Relaxed structures: R-3m Sb2Te2Se(0001) on Fd-3m Ge(111)

1 cell of Sb2Te2Se(0001) on 1 of Ge(111), with [2-1-10] along [10-1]; the film is strained by −4.7% and −4.7% in the plane and +5.2% along its normal. The learned potential PET-MAD placed the film on the substrate, for up to three pairs of terminations. DFT then relaxed up to 6 Å on each side of the interface, with the rest of the substrate held and the rest of the film rigid, and the same atoms of each slab alone.

The interface (14 Ge, 1 H, 6 Sb, 3 Se and 6 Te atoms), relaxed in r2SCAN+rVV10:
30
Lattice="4.0008 0 0 -2.0004 3.4648 0 0 0 67.2" pbc="T T F"
H 2.011 1.156 6.935
Ge 2.009 1.157 8.477
Ge 0.008 2.312 9.256
Ge 0.007 2.311 11.701
Ge 0.007 0.001 12.523
Ge 0 0 14.972
Ge 2 1.155 15.789
Ge 2 1.155 18.239
Ge 0 2.31 19.055
Ge 0 2.31 21.505
Ge 0 0 22.322
Ge -1.989 3.458 24.784
Ge 2.012 1.148 25.607
Ge 2.029 1.136 28.074
Ge 0.03 2.291 28.92
Te 1.95 3.455 31.337
Sb 1.967 1.14 33.175
Se -0.049 2.305 35.124
Sb 3.933 0.008 36.983
Te 1.932 1.161 38.805
Te -0.068 2.316 42.063
Sb 3.933 0.007 43.885
Se 1.932 1.16 45.77
Sb -0.068 2.317 47.653
Te 3.933 0.006 49.474
Te 1.932 1.161 52.733
Sb -0.068 2.317 54.555
Se 3.934 0.01 56.451
Sb 1.933 1.167 58.348
Te -0.065 2.321 60.16

The strained slab of R-3m Sb2Te2Se(0001) alone (6 Sb, 3 Se and 6 Te atoms), relaxed in r2SCAN+rVV10:
15
Lattice="4.0008 0 0 -2.0004 3.4648 0 0 0 43.2" pbc="T T F"
Te 1.986 3.444 7.21
Sb 1.984 1.136 9.022
Se -0.018 2.29 10.918
Sb 1.979 3.446 12.813
Te 1.979 1.135 14.634
Te -0.022 2.289 17.893
Sb 1.979 3.445 19.715
Se 1.979 1.133 21.6
Sb -0.022 2.291 23.483
Te 1.979 3.444 25.304
Te 1.979 1.134 28.563
Sb -0.021 2.29 30.384
Se 1.98 3.448 32.281
Sb 1.98 1.14 34.177
Te -0.019 2.294 35.99
